Relaxed structures: amorphous Y68Ti32 oxide

A learned potential made each cell by melting and quenching, and DFT then relaxed it at 0 K.

A cell of the glass, with its volume free (O63Ti12Y26), relaxed in r2SCAN+rVV10:
101
Lattice="10.9526 0 0 0 10.9526 0 0 0 10.9526" pbc="T T T"
O 3.546 6.561 0.098
O 9.393 6.816 0.206
Y 5.58 0.25 0.715
Y 9.376 0.597 0.667
O 1.063 8.357 0.837
Y 7.745 8.385 0.871
Y 2.269 10.773 0.873
Y 5.675 5.575 0.996
O 1.296 5.238 1.147
O 5.46 7.895 1.26
O 9.45 4.158 1.437
O 0.218 10.677 1.755
O 6.723 3.914 1.974
Ti 9.27 5.933 1.961
O 4.111 4.613 2.141
O 7.558 6.581 2.179
Y 2.297 6.971 2.16
O 3.965 10.148 2.17
O 5.097 1.736 2.274
Ti 0.039 8.857 2.291
O 6.605 9.982 2.321
O 2.11 1.428 2.363
O 9.164 9.118 2.361
Y 2.15 3.611 2.493
O 8.991 1.083 2.743
O 10.723 6.891 2.716
Ti 5.313 3.366 3.011
Ti 5.062 8.901 3.124
Y 8.413 3.118 3.296
O 4.114 7.3 3.385
O 1.427 8.808 3.472
Y 0.217 1.031 3.657
Y 3.742 0.803 3.845
O 8.988 5.205 3.824
O 0.601 3.147 4.013
O 2.083 5.659 4.027
Y 8.112 10.018 4.025
O 3.641 3.053 4.245
O 6.528 2.841 4.387
O 6.383 8.529 4.498
O 5.461 5.272 4.638
O 4.12 9.696 4.693
Ti 3.733 6.002 4.827
Y 10.701 6.145 4.849
Y 7.354 6.492 4.881
O 9.02 8.045 5.028
O 1.894 0.678 5.091
O 10.284 10.428 5.075
O 9.092 2.099 5.267
Y 1.956 9.434 5.503
O 4.589 1.268 5.944
Y 1.871 2.964 5.868
O 3.335 7.39 6.035
Y 5.351 3.394 6.075
O 0.429 7.859 6.209
O 3.525 4.777 6.374
O 8.934 5.704 6.39
O 8.149 10.248 6.409
Ti 9.453 0.765 6.476
O 0.541 4.724 6.478
Y 5.187 8.781 6.5
Ti 9.799 8.878 6.471
Y 9.491 3.677 6.921
O 0.055 2.04 6.953
O 6.419 7.048 6.979
Y 1.85 6.132 7.445
O 3.049 10.187 7.441
Ti 4.359 0.793 7.603
O 6.67 4.406 7.613
O 10.423 10.452 7.681
O 8.403 1.578 7.881
O 5.681 10.49 7.879
O 2.73 1.988 8.14
O 9.159 8.184 8.123
O 5.219 2.285 8.292
Y 8.075 6.289 8.313
Y 5.046 5.717 8.395
O 4.271 7.894 8.636
O 1.573 7.996 8.588
Y 0.766 1.021 8.712
Y 7.813 10.409 8.732
O 3.111 4.85 8.85
Ti 2.786 9.209 8.975
O 8.973 4.286 9.064
Y 7.119 2.917 9.301
O 0.743 5.785 9.516
Ti 3.729 2.843 9.696
O 1.415 10.234 9.83
Y 10.749 8.238 9.906
O 6.361 6.628 9.975
O 5.235 3.985 10.208
O 6.433 9.396 10.273
O 10.604 1.921 10.37
Ti 5.067 8.177 10.408
Ti 2.281 5.347 10.473
O 9.169 9.706 10.476
O 7.375 1.072 10.559
O 3.856 1.274 10.59
Y 10.564 4.111 10.581
O 3.784 9.505 10.588
O 2.24 3.415 10.725

A cell of the glass, with its volume free (O63Ti12Y26), relaxed in r2SCAN+rVV10:
101
Lattice="10.9257 0 0 0 10.9257 0 0 0 10.9257" pbc="T T T"
O 8.317 3.723 0.07
O 10.023 9.951 0.273
O 1.219 0.377 0.443
O 5.009 0.551 0.48
O 8.134 1.23 0.504
O 5.212 4.365 0.468
Y 9.752 7.74 0.489
O 7.141 9.639 0.538
O 2.741 2.571 0.674
Y 7.016 5.435 0.676
O 2.98 9.251 0.674
O 0.008 3.122 0.752
O 5.393 7.108 1.08
O 10.307 5.685 1.254
O 2.62 6.085 1.63
Y 3.184 0.347 1.669
O 7.955 7.248 1.82
Y 9.06 2.933 2.088
Y 6.618 0.378 2.188
Y 1.156 4.606 2.221
O 0.142 8.188 2.245
O 5.307 9.373 2.431
Ti 6.292 7.82 2.497
Y 10.862 10.421 2.454
O 7.707 4.708 2.601
Y 2.227 7.99 2.701
O 8.709 10.35 2.793
O 4.602 0.938 3.271
O 10.448 1.564 3.302
O 2.058 10.232 3.331
O 7.295 2.309 3.42
Y 9.243 6.247 3.414
O 10.235 4.193 3.623
O 1.806 3.096 3.74
O 4.899 4.077 3.755
O 5.465 6.977 3.919
Ti 6.662 4.016 4.023
O 1.626 6.083 4.183
O 7.773 8.068 4.248
O 6.829 10.618 4.396
Ti 8.599 9.713 4.476
Y 3.546 2.236 4.639
Y 4.706 9.899 4.552
Ti 0.145 2.634 4.655
O 10.439 9.544 4.748
Y 3.774 5.646 4.83
O 7.6 5.563 5.007
O 3.154 8.275 5.049
Y 7.45 1.433 5.529
O 10.021 6.541 5.521
Ti 6.634 7.124 5.585
O 3.496 0.339 5.815
O 9.408 2.508 5.828
O 6.683 3.411 5.808
Ti 0.818 6.08 5.847
Y 1.533 10.022 5.803
O 0.951 1.432 5.889
O 3.75 3.725 6.197
O 0.53 4.234 6.17
O 5.638 8.748 6.221
O 8.646 10.57 6.314
O 5.194 6.184 6.429
Y 9.104 4.616 6.606
O 5.851 0.747 6.917
O 1.059 7.831 6.861
O 7.816 7.71 7.001
O 2.392 5.871 7.118
Y 3.818 7.879 7.312
Y 9.974 8.416 7.416
Y 10.261 1.262 7.533
Y 5.55 4.197 7.532
Ti 4.158 0.288 7.649
Y 6.986 9.887 7.646
Y 2.237 3.636 7.802
O 2.787 9.847 7.769
O 0.17 10.233 7.912
O 7.431 5.296 7.973
O 10.46 5.91 8.057
O 3.52 1.665 8.578
O 9.232 3.155 8.563
Ti 1.274 6.601 8.654
Ti 7.451 6.933 8.776
O 5.097 9.953 8.786
O 8.386 0.609 8.931
O 0.825 2.279 9.022
O 3.952 4.304 9.035
O 6.414 2.712 9.072
O 8.343 8.841 9.19
O 5.767 7.162 9.339
O 2.835 7.54 9.312
O 0.212 7.893 9.584
Ti 8.013 2.364 9.721
O 1.466 5.134 9.741
Y 1.562 9.603 9.679
Y 10.13 4.7 10.053
O 8.511 6.324 10.162
Y 4.645 2.551 10.399
Ti 8.453 10.44 10.525
Y 3.738 5.84 10.705
Ti 1.195 2.087 10.797
Y 5.069 9.149 10.819

A cell of the glass, with its volume free (O63Ti12Y26), relaxed in r2SCAN+rVV10:
101
Lattice="10.925 0 0 0 10.925 0 0 0 10.925" pbc="T T T"
O 5.077 5.109 0.145
O 0.277 6.742 0.071
O 7.149 10.448 0.155
O 5.51 1.632 0.256
Y 4.037 3.252 0.358
O 10.119 4.149 0.422
O 2.088 1.93 0.664
Y 7.787 8.419 0.797
Y 1.44 8.485 0.915
O 9.846 9.512 0.937
Ti 10.59 0.213 0.998
Ti 8.531 4.684 1.01
Y 7.558 1.533 1.303
Y 1.024 4.868 1.292
Y 5.041 10.313 1.287
Y 4.614 6.976 1.394
O 3.39 8.908 2
O 2.575 6.297 2.053
O 8.277 3.443 2.303
O 6.193 8.507 2.308
O 0.947 0.045 2.454
O 3.652 0.646 2.465
O 9.571 1.021 2.479
Ti 2.113 1.707 2.458
O 8.549 6.159 2.503
O 6.451 0.376 2.845
O 3.636 3.33 2.823
O 0.857 3.114 2.862
O 5.738 5.721 2.872
O 0.9 8.189 3.046
O 9.011 9.415 3.63
O 0.602 5.618 3.724
Ti 2.007 6.749 3.75
Y 9.777 2.969 3.831
O 6.245 3.287 3.845
Y 2.558 9.912 3.792
Ti 10.205 10.699 3.833
Ti 4.886 4.451 3.887
Y 9.913 7.357 3.895
Ti 7.329 5.793 4.013
Y 4.978 1.446 4.104
Y 6.622 9.364 4.271
O 2.213 1.406 4.498
O 3.283 5.503 4.596
O 7.776 7.302 4.831
O 4.553 10.353 4.753
Y 2.107 3.623 4.888
O 8.545 4.635 4.901
O 0.609 10.122 4.984
O 9.664 1.059 5.103
O 2.568 8.021 5.182
O 5.927 5.378 5.389
O 4.417 3.16 5.601
O 0.099 3.374 5.659
O 7.006 1.322 5.764
O 10.59 7.111 5.912
O 5.465 8.18 5.901
Y 6.92 3.478 6.165
O 7.828 9.725 6.225
Y 0.765 1.161 6.426
Y 4.112 6.53 6.443
Ti 8.392 0.433 6.568
Y 9.99 5.067 6.651
Y 0.865 8.758 6.755
Y 4.174 9.847 6.807
O 2.321 2.707 6.986
Y 7.155 7.911 7.285
O 10.249 10.558 7.294
Ti 4.187 2.696 7.443
O 2.131 10.615 7.433
O 8.648 3.464 7.49
O 4.723 0.99 7.559
O 2.628 5.119 7.675
O 3.129 8.038 7.913
O 5.657 3.686 8.037
O 8.552 6.208 8.103
O 5.468 6.777 8.329
O 5.779 9.403 8.31
O 8.118 0.734 8.404
Ti 1.736 3.676 8.636
O 0.107 4.76 8.633
O 0.066 7.916 8.681
O 0.625 2.068 8.757
O 3.372 2.623 9.227
Y 1.821 6.531 9.211
Y 6.095 0.446 9.318
Y 9.696 10.26 9.315
Y 9.562 2.983 9.383
Ti 4.584 8.293 9.408
O 8.508 8.449 9.427
Y 2.379 0.603 9.49
Y 6.495 5.211 9.492
Ti 9.555 6.939 9.473
O 4.11 10.199 10.052
O 2.143 4.536 10.367
O 3.159 7.604 10.538
O 7.695 3.6 10.624
O 0.858 10.392 10.551
O 5.791 7.958 10.72
O 9.533 1.162 10.76
O 8.243 6.281 10.787

A cell of the glass, with its volume free (O60Ti12Y24), relaxed in r2SCAN+rVV10:
96
Lattice="10.7176 0 0 0 10.7176 0 0 0 10.7176" pbc="T T T"
Y 4.667 1.187 0.203
O 1.96 8.467 0.404
O 6.085 9.891 0.389
Y 8.039 3.199 0.493
O 10.37 3.283 0.585
O 6.299 4.765 0.576
O 4.677 7.594 0.91
O 0.202 10.274 0.904
O 9.695 7.867 0.967
O 3.369 4.927 1.179
Y 7.478 6.631 1.315
O 6.496 1.962 1.426
Y 7.682 0.06 1.732
O 3.744 10.272 1.748
Y 1.92 3.154 1.773
O 0.755 5.46 1.794
Ti 1.829 9.924 1.76
O 3.916 2.391 1.854
Y 2.714 6.805 2.038
Ti 5.241 9.016 2.234
Y 5.181 4.109 2.293
O 7.028 8.526 2.334
O 1.703 0.793 2.733
O 8.331 3.754 2.719
Ti 10.149 4.745 2.894
O 8.967 6.239 3.038
O 1.507 8.606 3.049
O 6.252 5.996 3.212
O 9.198 10.036 3.207
O 0.25 3.063 3.292
O 5.885 10.503 3.27
O 4.085 8.137 3.447
Y 10.074 8.119 3.378
Y 4.036 1.051 3.57
O 3.694 5.444 3.763
Y 10.542 0.931 3.987
O 5.66 2.859 4.13
O 2.71 2.935 4.247
Ti 7.543 2.91 4.193
O 8.283 1.328 4.295
Ti 4.918 6.672 4.417
O 0.135 5.189 4.543
Y 7.413 9.77 4.857
Ti 1.218 3.698 5.019
Y 7.766 6.149 5.003
Y 2.462 8.869 5.236
O 6.223 7.937 5.259
O 8.941 8.06 5.285
O 0.652 10.244 5.375
O 3.774 10.676 5.401
Y 4.247 3.891 5.603
O 8.21 3.919 5.554
O 5.703 5.475 5.707
O 0.296 2.345 5.861
O 3.74 7.131 6.039
O 0.919 7.468 6.176
O 2.228 4.444 6.4
O 6.951 0.08 6.648
O 5.344 2.545 6.913
Y 1.068 0.54 7.2
Y 4.739 0.25 7.333
Y 9.496 3.199 7.316
Y 5.609 7.208 7.299
O 7.77 6.639 7.363
Y 9.834 7.601 7.351
O 2.657 9.409 7.428
Y 2.217 6.401 7.463
O 2.883 1.713 7.767
O 9.682 1.082 8.046
O 9.712 5.322 8.124
O 5.943 9.173 8.338
O 5.843 5.077 8.371
Ti 5.889 3.073 8.496
O 0.595 3.061 8.723
Y 7.847 10.694 8.658
O 7.783 3.531 8.832
Ti 7.73 5.545 8.889
Ti 2.454 2.989 9.004
O 3.861 7.45 8.973
O 6.072 1.315 9.119
O 0.733 7.382 9.121
O 9.27 8.979 9.093
O 2.376 4.927 9.235
Ti 2.503 9.057 9.219
O 1.025 10.197 9.226
O 4.396 3.227 9.61
O 3.908 10.087 9.692
O 6.574 7.092 9.823
Y 0.171 5.125 10.046
Ti 5.365 8.601 9.989
Y 4.489 5.534 10.132
Y 10.677 1.325 10.177
Ti 10.594 8.688 10.395
O 2.198 2.001 10.542
O 8.705 5.469 10.504
O 8.585 1.006 10.676

A cell of the glass, with its volume free (O63Ti12Y26), relaxed in r2SCAN+rVV10:
101
Lattice="11.0352 0 0 0 11.0352 0 0 0 11.0352" pbc="T T T"
Ti 6.216 7.292 0.13
Y 9.688 1.807 0.17
O 5.952 1.588 0.532
O 4.373 7.294 0.55
O 7.393 8.635 0.46
O 4.617 10.394 0.543
O 8.71 3.758 0.716
O 1.45 10.721 0.906
O 0.262 5.143 1.05
Y 1.89 3.586 1.104
O 8.738 10.991 1.149
Y 9.641 8.657 1.152
O 9.056 6.5 1.253
Y 2.966 8.993 1.273
O 0.655 8.221 1.716
O 0.182 2.199 1.766
O 3.749 4.823 1.843
O 6.385 6.451 1.937
O 3.197 2.016 2.03
Y 5.012 0.716 2.429
Ti 4.593 6.251 2.497
Ti 8.066 6.066 2.767
Y 1.621 0.772 2.903
Y 0.957 6.528 2.939
O 3.104 7.298 2.881
Ti 8.483 0.031 2.96
Y 10.131 3.636 3.138
O 3.264 10.252 3.123
O 7.945 4.378 3.297
O 9.41 9.568 3.446
O 6.807 10.593 3.354
O 1.409 4.074 3.542
O 8.886 1.673 3.675
O 5.588 2.404 3.703
Y 3.72 3.512 3.775
O 10.03 5.896 3.779
O 5.137 5.328 4.108
O 7.838 7.079 4.272
O 5.344 7.999 4.34
O 2.904 1.585 4.647
O 0.212 0.734 4.719
Y 3.237 8.651 4.672
O 1.125 7.804 4.812
Y 6.753 3.642 5.07
Y 7.318 9.088 5.093
O 10.265 3.324 5.275
Y 10.909 9.602 5.33
Ti 9.354 6.428 5.466
Ti 9.527 1.498 5.554
Ti 5.325 6.63 5.617
Y 1.312 2.682 5.708
O 3.122 4.143 5.884
O 8.924 10.803 5.969
O 3.676 6.987 6.098
Y 4.068 0.723 6.225
O 9.317 8.14 6.218
O 2.375 10.117 6.154
O 8.231 5.293 6.344
O 5.751 10.227 6.279
O 8.092 2.404 6.366
O 5.338 2.48 6.474
Y 1.862 5.798 6.698
O 10.665 6.014 6.738
O 5.63 5.032 6.808
O 6.437 7.688 6.789
O 10.493 1.637 7.264
O 2.97 2.11 7.529
Ti 4.142 3.737 7.512
O 0.899 3.927 7.488
Y 9.706 3.979 7.553
O 0.175 9.665 7.589
Ti 5.89 9.356 7.936
Ti 2.153 9.479 7.861
Y 6.763 1.904 8.049
O 1.654 7.558 8.042
O 3.938 9.011 8.036
Y 7.06 5.942 8.279
Y 10.47 7.65 8.271
Y 9.474 10.868 8.317
O 3.395 5.218 8.389
O 7.61 9.64 8.559
O 5.48 0.084 8.826
Y 1.143 2.208 8.844
O 7.705 3.802 8.797
O 2.185 10.992 9.017
O 5.113 2.962 9.144
Y 3.584 7.22 9.345
O 5.785 7.797 9.343
O 9.408 6.025 9.366
O 8.149 1.132 9.66
O 10.898 0.656 9.853
O 10.568 3.548 9.928
O 10.349 9.126 10.122
Y 4.021 1.127 10.212
O 2.162 8.742 10.214
Ti 0.93 10.167 10.345
O 2.491 2.627 10.396
O 6.561 5.654 10.44
Y 6.826 10.63 10.711
Y 6.649 3.538 10.771
Ti 9.848 4.998 10.928

A cell of the glass, with its volume free (O63Ti12Y26), relaxed in r2SCAN+rVV10:
101
Lattice="10.9635 0 0 0 10.9635 0 0 0 10.9635" pbc="T T T"
O 0.313 3.929 0.07
O 6.406 6.927 0.085
Y 5.021 10.246 0.097
O 6.545 1.011 0.414
O 7.648 9.173 0.383
O 4.86 4.735 0.48
O 1.087 1.093 0.611
O 3.244 2.567 0.936
O 9.242 6.378 1.026
O 8.645 3.308 1.237
Y 6.982 4.884 1.177
O 2.817 6.407 1.168
O 0.973 8.425 1.165
Y 0.541 5.955 1.325
Ti 2.752 8.238 1.513
Ti 6.7 7.989 1.613
O 3.075 10.356 1.603
Y 9.771 9.704 1.801
Ti 2.505 1.124 1.944
Y 10.692 2.568 1.889
O 5.103 8.753 1.876
Y 3.628 4.402 2.214
O 9.354 0.768 2.537
Y 7.257 1.63 2.504
O 5.944 3.46 2.494
O 1.343 4.268 2.479
O 6.834 6.443 2.682
O 8.077 8.714 2.877
O 1.219 1.299 3.188
O 3.986 1.253 3.283
Y 8.871 6.747 3.533
O 2.851 8.227 3.463
O 0.118 6.476 3.561
O 6.387 10.75 3.576
O 10.689 9.58 3.746
Y 4.277 9.976 3.745
O 4.333 5.418 3.943
O 10.302 3.022 4.108
O 7.619 2.529 4.532
Ti 7.225 9.318 4.516
Y 10.572 0.619 4.619
Y 6.147 4.319 4.584
Y 0.947 4.559 4.612
O 8.283 5.073 4.742
Y 0.969 8.244 4.796
O 2.626 3.159 4.944
Ti 3.611 1.717 5.03
O 5.532 8.619 5.079
O 2.798 10.904 5.293
Ti 9.11 3.465 5.412
O 7.946 7.697 5.365
Y 4.081 6.862 5.479
O 5.145 2.549 5.581
O 7.895 10.314 5.825
O 2.212 5.606 6.101
Y 6.969 1.377 6.31
O 10.34 4.602 6.324
O 0.382 10.02 6.337
O 0.741 1.55 6.411
O 9.223 1.803 6.371
O 2.521 8.208 6.424
O 5.249 5.242 6.516
O 10.593 7.423 6.512
O 5.371 10.777 6.679
Y 8.699 6.206 6.82
Ti 1.924 0.25 6.945
Y 3.404 3.925 7.032
O 7.617 3.964 7.006
O 3.326 1.593 7.219
Y 6.464 8.837 7.348
Ti 10.332 8.984 7.559
Ti 10.304 1.27 7.865
Y 0.776 5.795 7.891
O 4.632 7.775 8.002
Ti 6.348 4.692 8.111
O 8.6 8.366 8.147
O 9.409 10.705 8.052
Ti 4.697 0.55 8.2
Ti 2.905 8.292 8.16
O 6.958 6.401 8.293
O 2.929 10.178 8.312
O 5.971 1.86 8.36
O 1.662 3.874 8.364
O 0.976 0.829 8.782
O 0.646 8.626 8.754
O 4.617 4.301 8.884
O 9.725 5.809 8.953
O 2.442 6.652 8.989
O 6.08 10.15 9.127
O 9.382 1.979 9.275
O 7.096 4.2 9.909
Y 8.168 0.025 9.967
O 3.955 0.958 9.985
Y 1.839 2.552 10.038
Y 8.373 7.277 10.028
Y 9.295 3.937 10.08
Y 4.291 6.383 10.162
Y 1.263 10.13 10.33
Y 5.294 2.719 10.486
O 3.419 8.624 10.647
O 10.07 10.192 10.696
